Relaxed point defects in FeNiSc3Li3O8 (R-3m)

Each is one defect in a periodic cell, named by the atoms that it adds and removes. Nearby atoms may have rearranged, and its site needn't be the most stable one. Unless it was free, the lattice is the bulk crystal's, which may come from another functional.

One Ni vacancy (Fe6Li18Ni5O48Sc18, net moment 16 μB), relaxed in r2SCAN+U:
95
Lattice="-2.9849 1.7233 -9.7033 -9.1682 5.2933 0.0902 9.1099 5.4388 14.555" pbc="T T T"
Fe -12.128 7.017 -9.573
Li -4.531 2.619 -7.254
O -4.461 4.478 -6.022
O -9.147 6.923 -5.991
Sc -1.507 0.888 -4.794
Fe -6.09 3.53 -4.846
Sc -3.017 3.504 -4.775
Sc -4.552 6.148 -4.807
Sc -7.617 6.196 -4.77
O -4.645 2.685 -3.76
O -1.377 2.689 -3.795
O -2.996 5.294 -3.687
O -6.067 5.389 -3.6
O -7.505 7.93 -3.588
Li 1.496 4.412 -2.452
Li -0.034 1.767 -2.413
Li -7.611 4.416 -2.36
Li -4.534 4.36 -2.394
Li -1.527 4.379 -2.402
Li -3.005 7.012 -2.355
Ni -6.071 7.089 -2.358
O -1.434 6.28 -1.158
O 0.005 3.561 -1.119
O -7.545 6.244 -1.115
O -4.625 6.268 -1.128
O -6.092 8.894 -1.064
O -1.43 0.828 -1.045
O -3.06 3.661 -1.012
Sc -4.555 2.648 -0.013
Sc -1.535 2.649 -0.03
Sc 1.523 2.64 0.002
Sc -0.009 5.337 0.016
Sc -6.072 5.304 0.054
Fe -3.03 5.34 0.084
Sc -4.558 7.974 0.06
O 1.586 4.459 1.126
O 0.03 1.885 1.216
O -1.418 4.414 1.234
O -6.082 7.07 1.189
O -3.028 7.112 1.218
O 0.042 7.111 1.159
O -4.574 9.745 1.214
O -4.677 4.342 1.274
Li -3.039 3.585 2.433
Ni 0.003 3.577 2.449
Li 3.051 3.617 2.42
Li 1.569 6.284 2.448
Li 1.53 0.948 2.466
Li -4.62 6.159 2.494
Li -1.484 6.237 2.478
Ni -3.059 8.86 2.493
O 1.438 2.764 3.663
O 3.043 5.377 3.739
O -3.058 10.556 3.717
O -3.097 5.347 3.798
O -0.024 5.388 3.771
O -4.588 8.012 3.769
O -1.534 7.989 3.773
O 1.401 7.967 3.837
Sc 3.083 7.173 4.807
Sc 1.534 4.446 4.881
Sc 4.592 4.52 4.866
Fe -6.121 7.126 4.904
Sc -3.076 7.119 4.927
Fe 0.009 7.113 4.929
Sc -1.525 9.793 4.893
O 1.505 6.258 6.027
O -3.042 8.896 6.032
O 3.076 8.918 5.965
O 3.063 3.684 6.056
O -1.513 6.25 6.052
O 4.502 6.216 6.071
O -0.006 8.905 6.068
O -1.514 11.55 6.058
Ni 3.038 5.386 7.3
Li 6.072 5.407 7.3
Li -1.537 8.049 7.345
Li 1.539 8.026 7.301
Ni -0.022 10.673 7.345
O 3.024 7.07 8.53
O 4.559 4.495 8.574
O 6.077 7.186 8.636
O -1.561 9.803 8.622
O 1.483 9.819 8.631
O -0.05 7.169 8.658
Fe 6.049 3.626 9.672
Sc 1.511 6.299 9.733
Sc 4.563 6.319 9.795
Sc -0.033 8.932 9.796
O 6.092 5.259 10.764
O -0.021 10.707 10.914
O 1.395 7.986 10.973
Li 7.598 4.59 12.146
Li 3.052 7.209 12.158
O 2.993 8.968 13.479
